Relaxed structures from a DFT study of SiI4 adsorbed on amorphous SiO2 with 4.1 OH per nm²

They can include metastable forms and reference structures, such as a clean host or a free molecule. Learned potentials proposed many of the starting structures, and made any amorphous part.

A slab (H12I4O60Si30), relaxed in r2SCAN+rVV10 with the first 34 atoms held:
106
Lattice="12.0481 0 0 -0.1842 12.0409 0 0 0 32" pbc="T T F"
H 6.495 8.504 5
H 1.397 2.37 5.221
H 5.891 4.253 5.189
H 11.44 11.547 5.236
O 0.269 11.591 5.618
O 0.771 2.226 5.933
O 8.161 3.645 6.092
H 10.633 4.226 6.212
Si 6.606 3.958 6.436
Si 6.571 8.685 6.449
Si 0.771 0.764 6.654
O 7.192 10.182 6.744
H 2.94 4.14 6.884
Si 9.444 3.98 7.027
O 5.941 2.668 7.147
O 7.549 7.546 7.092
O 5.076 8.57 7.086
O 2.237 0.405 7.21
O 6.488 5.182 7.481
O 9.145 0.083 7.704
O 11.695 0.874 7.784
O 9.067 5.368 7.81
O 3.884 10.753 7.875
O 9.703 2.679 7.951
Si 7.654 6.183 7.968
Si 7.948 10.878 8
Si 3.326 0.06 8.346
Si 10.2 1.178 8.301
Si 4.285 9.267 8.312
O 8.806 9.659 8.647
O 2.967 8.441 8.835
O 6.863 11.426 9.101
O 5.329 9.28 9.562
O 2.308 11.819 9.685
Si 3.012 4.295 8.332
O 3.002 5.89 8.473
O 4.472 1.166 8.662
Si 5.366 2.517 8.67
O 4.384 3.749 8.988
O 1.805 3.588 9.153
O 7.32 6.416 9.538
Si 2.845 7.025 9.581
O 6.531 2.635 9.81
O 10.364 1.091 9.9
Si 9.197 9.468 10.213
O 1.404 6.804 10.295
O 10.691 9.981 10.474
O 11.737 3.27 10.565
O 4.13 7.036 10.585
Si 1.304 3.313 10.672
O 8.998 7.956 10.715
Si 7.115 11.493 10.704
O 9.061 3.182 10.767
Si 10.463 2.353 10.918
Si 4.958 8.409 10.915
O 7.988 0.863 10.995
Si 7.629 2.432 10.992
Si 7.65 7.084 10.967
Si 2.013 0.29 11.138
O 8.184 10.361 11.104
O 1.963 1.922 11.219
O 0.331 11.799 11.348
O 6.405 8.005 11.489
O 1.689 4.581 11.637
O 5.879 11.357 11.739
Si 1.176 6.126 11.758
Si 11.459 10.556 11.771
O 3.974 9.273 11.855
O 7.911 6.056 12.183
O 0.304 9.314 12.285
O 2.756 11.63 12.271
O 10.724 1.802 12.41
O 11.712 6.149 12.363
O 7.177 2.736 12.515
O 1.969 7.163 12.74
O 10.404 11.168 12.862
Si 3.37 10.291 12.962
Si 10.306 0.638 13.442
Si 1.187 8.465 13.355
Si 5.949 11.308 13.393
H 8.002 10.437 13.527
I 4.705 4.793 13.646
O 8.735 0.817 13.743
Si 8.22 6.499 13.736
O 9.683 7.229 13.719
Si 11.175 6.651 13.836
Si 7.44 1.823 13.859
O 2.288 9.508 13.892
O 7.117 10.276 13.873
O 4.566 10.708 13.944
O 6.229 0.758 13.98
H 7.031 8.396 14.133
O 7.107 7.458 14.369
O 0.11 7.834 14.391
O 8.348 5.166 14.661
O 11.217 0.884 14.76
O 11.076 5.406 14.878
H 7.666 3.693 15.027
H 11.824 4.806 15.015
H 9.261 5.014 14.963
I 1.571 2.885 15.132
O 7.532 2.731 15.162
H 11.086 0.327 15.529
Si 3.463 4.365 15.685
I 2.61 6.464 16.588
I 4.822 3.256 17.358

A slab (H12I4O60Si30), relaxed in r2SCAN+rVV10 with the first 34 atoms held:
106
Lattice="12.0481 0 0 -0.1842 12.0409 0 0 0 32" pbc="T T F"
H 6.495 8.504 5
H 1.397 2.37 5.221
H 5.891 4.253 5.189
H 11.44 11.547 5.236
O 0.269 11.591 5.618
O 0.771 2.226 5.933
O 8.161 3.645 6.092
H 10.633 4.226 6.212
Si 6.606 3.958 6.436
Si 6.571 8.685 6.449
Si 0.771 0.764 6.654
O 7.192 10.182 6.744
H 2.94 4.14 6.884
Si 9.444 3.98 7.027
O 5.941 2.668 7.147
O 7.549 7.546 7.092
O 5.076 8.57 7.086
O 2.237 0.405 7.21
O 6.488 5.182 7.481
O 9.145 0.083 7.704
O 11.695 0.874 7.784
O 9.067 5.368 7.81
O 3.884 10.753 7.875
O 9.703 2.679 7.951
Si 7.654 6.183 7.968
Si 7.948 10.878 8
Si 3.326 0.06 8.346
Si 10.2 1.178 8.301
Si 4.285 9.267 8.312
O 8.806 9.659 8.647
O 2.967 8.441 8.835
O 6.863 11.426 9.101
O 5.329 9.28 9.562
O 2.308 11.819 9.685
Si 3.011 4.295 8.332
O 2.998 5.89 8.475
O 4.471 1.166 8.662
Si 5.366 2.518 8.67
O 4.384 3.75 8.988
O 1.805 3.585 9.153
O 7.32 6.416 9.538
Si 2.844 7.025 9.582
O 6.531 2.636 9.81
O 10.365 1.091 9.9
Si 9.198 9.468 10.213
O 1.404 6.805 10.299
O 10.692 9.98 10.473
O 11.738 3.27 10.568
O 4.13 7.036 10.585
Si 1.306 3.312 10.672
O 8.998 7.956 10.715
Si 7.115 11.493 10.704
O 9.062 3.182 10.767
Si 10.464 2.353 10.919
Si 4.958 8.409 10.915
O 7.989 0.863 10.994
Si 7.63 2.432 10.991
Si 7.65 7.084 10.967
Si 2.014 0.29 11.138
O 8.185 10.361 11.104
O 1.964 1.921 11.219
O 0.332 11.798 11.348
O 6.405 8.005 11.489
O 1.692 4.581 11.636
O 5.88 11.357 11.74
Si 1.177 6.124 11.761
Si 11.461 10.554 11.77
O 3.974 9.272 11.856
O 7.911 6.056 12.182
O 0.306 9.312 12.283
O 2.758 11.63 12.27
O 10.724 1.8 12.41
O 11.715 6.144 12.369
O 7.178 2.734 12.514
O 1.97 7.161 12.743
O 10.406 11.165 12.863
Si 3.371 10.29 12.962
Si 10.306 0.635 13.441
Si 1.188 8.465 13.355
Si 5.949 11.307 13.394
H 8.002 10.437 13.527
I 4.715 4.798 13.631
O 8.735 0.813 13.74
Si 8.221 6.5 13.735
O 9.684 7.23 13.718
Si 11.176 6.651 13.839
Si 7.442 1.821 13.858
O 2.288 9.509 13.892
O 7.117 10.275 13.874
O 4.566 10.708 13.944
O 6.23 0.757 13.981
H 7.034 8.398 14.134
O 7.108 7.459 14.369
O 0.11 7.836 14.392
O 8.346 5.166 14.66
O 11.215 0.882 14.761
O 11.073 5.411 14.886
H 7.667 3.691 15.025
H 11.819 4.813 15.034
H 9.259 5.016 14.967
I 1.577 2.883 15.095
O 7.538 2.729 15.161
H 11.094 0.314 15.523
Si 3.466 4.36 15.662
I 2.608 6.455 16.571
I 4.817 3.246 17.338

A slab (H12I4O60Si30), relaxed in r2SCAN+rVV10 with the first 34 atoms held:
106
Lattice="12.0481 0 0 -0.1842 12.0409 0 0 0 32" pbc="T T F"
H 6.495 8.504 5
H 1.397 2.37 5.221
H 5.891 4.253 5.189
H 11.44 11.547 5.236
O 0.269 11.591 5.618
O 0.771 2.226 5.933
O 8.161 3.645 6.092
H 10.633 4.226 6.212
Si 6.606 3.958 6.436
Si 6.571 8.685 6.449
Si 0.771 0.764 6.654
O 7.192 10.182 6.744
H 2.94 4.14 6.884
Si 9.444 3.98 7.027
O 5.941 2.668 7.147
O 7.549 7.546 7.092
O 5.076 8.57 7.086
O 2.237 0.405 7.21
O 6.488 5.182 7.481
O 9.145 0.083 7.704
O 11.695 0.874 7.784
O 9.067 5.368 7.81
O 3.884 10.753 7.875
O 9.703 2.679 7.951
Si 7.654 6.183 7.968
Si 7.948 10.878 8
Si 3.326 0.06 8.346
Si 10.2 1.178 8.301
Si 4.285 9.267 8.312
O 8.806 9.659 8.647
O 2.967 8.441 8.835
O 6.863 11.426 9.101
O 5.329 9.28 9.562
O 2.308 11.819 9.685
Si 3.008 4.295 8.332
O 3.001 5.89 8.472
O 4.473 1.165 8.662
Si 5.364 2.518 8.668
O 4.379 3.747 8.989
O 1.798 3.589 9.152
O 7.32 6.417 9.538
Si 2.845 7.024 9.58
O 6.532 2.643 9.805
O 10.36 1.087 9.9
Si 9.197 9.471 10.214
O 1.403 6.804 10.292
O 10.692 9.981 10.475
O 11.737 3.258 10.579
O 4.129 7.036 10.585
Si 1.304 3.311 10.673
O 8.996 7.958 10.716
Si 7.113 11.493 10.705
O 9.063 3.179 10.773
Si 10.46 2.342 10.927
Si 4.956 8.41 10.915
O 7.979 0.868 10.995
Si 7.626 2.437 10.988
Si 7.648 7.086 10.967
Si 2.015 0.29 11.138
O 8.187 10.366 11.105
O 1.971 1.923 11.218
O 0.332 11.802 11.342
O 6.403 8.006 11.489
O 1.688 4.581 11.635
O 5.878 11.355 11.743
Si 1.174 6.126 11.754
Si 11.465 10.557 11.769
O 3.973 9.273 11.856
O 7.907 6.057 12.183
O 0.31 9.313 12.28
O 2.754 11.628 12.272
O 10.71 1.784 12.419
O 11.708 6.149 12.354
O 7.163 2.746 12.508
O 1.967 7.159 12.739
O 10.422 11.171 12.867
Si 3.366 10.288 12.963
Si 1.185 8.463 13.354
Si 5.939 11.315 13.397
Si 10.283 0.62 13.456
H 8.003 10.474 13.602
O 8.708 0.812 13.729
I 4.689 4.789 13.661
Si 8.215 6.505 13.734
O 9.681 7.225 13.718
Si 7.423 1.828 13.847
Si 11.173 6.647 13.827
O 2.289 9.502 13.893
O 7.104 10.288 13.894
O 4.559 10.71 13.945
O 6.206 0.772 13.975
H 7.03 8.406 14.134
O 7.103 7.466 14.364
O 0.108 7.826 14.387
O 8.337 5.174 14.665
O 11.125 0.763 14.834
O 11.077 5.392 14.861
I 1.554 2.793 15.042
H 7.664 3.697 15.019
H 11.832 4.8 14.988
H 9.252 5.02 14.961
O 7.561 2.73 15.153
H 10.682 1.166 15.583
Si 3.419 4.284 15.664
I 2.516 6.342 16.609
I 4.768 3.141 17.322

A slab (H12I4O60Si30), relaxed in r2SCAN+rVV10 with the first 34 atoms held:
106
Lattice="12.0481 0 0 -0.1842 12.0409 0 0 0 32" pbc="T T F"
H 6.495 8.504 5
H 1.397 2.37 5.221
H 5.891 4.253 5.189
H 11.44 11.547 5.236
O 0.269 11.591 5.618
O 0.771 2.226 5.933
O 8.161 3.645 6.092
H 10.633 4.226 6.212
Si 6.606 3.958 6.436
Si 6.571 8.685 6.449
Si 0.771 0.764 6.654
O 7.192 10.182 6.744
H 2.94 4.14 6.884
Si 9.444 3.98 7.027
O 5.941 2.668 7.147
O 7.549 7.546 7.092
O 5.076 8.57 7.086
O 2.237 0.405 7.21
O 6.488 5.182 7.481
O 9.145 0.083 7.704
O 11.695 0.874 7.784
O 9.067 5.368 7.81
O 3.884 10.753 7.875
O 9.703 2.679 7.951
Si 7.654 6.183 7.968
Si 7.948 10.878 8
Si 3.326 0.06 8.346
Si 10.2 1.178 8.301
Si 4.285 9.267 8.312
O 8.806 9.659 8.647
O 2.967 8.441 8.835
O 6.863 11.426 9.101
O 5.329 9.28 9.562
O 2.308 11.819 9.685
Si 3.014 4.292 8.329
O 3.001 5.888 8.461
O 4.47 1.165 8.66
Si 5.366 2.515 8.67
O 4.386 3.75 8.987
O 1.808 3.581 9.149
O 7.321 6.419 9.535
Si 2.845 7.02 9.571
O 6.527 2.619 9.812
O 10.348 1.095 9.902
Si 9.196 9.472 10.216
O 1.399 6.797 10.276
O 11.728 3.279 10.542
O 10.68 9.999 10.507
O 4.131 7.024 10.573
Si 1.296 3.309 10.665
O 9.001 7.958 10.714
Si 7.106 11.489 10.704
O 9.039 3.18 10.772
Si 10.45 2.367 10.911
Si 4.962 8.395 10.907
O 7.96 0.859 11.046
Si 7.607 2.434 11.014
Si 7.657 7.078 10.965
Si 2.01 0.283 11.142
O 8.177 10.359 11.104
O 1.948 1.916 11.219
O 0.334 11.786 11.377
O 6.406 7.99 11.49
O 1.691 4.58 11.628
Si 1.172 6.125 11.74
O 5.86 11.311 11.72
O 3.968 9.247 11.848
Si 11.42 10.582 11.819
O 7.942 6.04 12.164
O 2.768 11.617 12.262
O 10.725 1.836 12.401
O 11.716 6.144 12.36
O 0.222 9.323 12.375
O 7.133 2.761 12.525
O 1.965 7.183 12.706
Si 3.373 10.272 12.948
O 10.361 11.232 12.888
Si 1.171 8.459 13.369
Si 5.961 11.266 13.369
Si 10.314 0.715 13.48
H 8.014 10.382 13.465
Si 8.246 6.437 13.725
O 9.706 7.175 13.748
O 8.761 0.967 13.837
O 7.138 10.247 13.848
O 6.242 0.715 13.939
Si 7.383 1.857 13.88
Si 11.202 6.604 13.853
O 2.287 9.501 13.884
O 4.576 10.672 13.934
H 7.024 8.301 14.137
O 7.112 7.366 14.373
O 0.158 7.76 14.431
O 8.369 5.079 14.613
O 11.291 0.967 14.742
H 9.274 4.91 14.927
O 11.106 5.332 14.862
I 3.051 4.945 15.043
H 7.517 3.696 15.081
O 7.254 2.76 15.189
H 11.89 4.896 15.215
H 11.259 0.392 15.507
I 3.178 1.036 15.83
Si 2.811 3.236 16.777
I 0.528 3.388 17.669
I 4.41 3.663 18.556
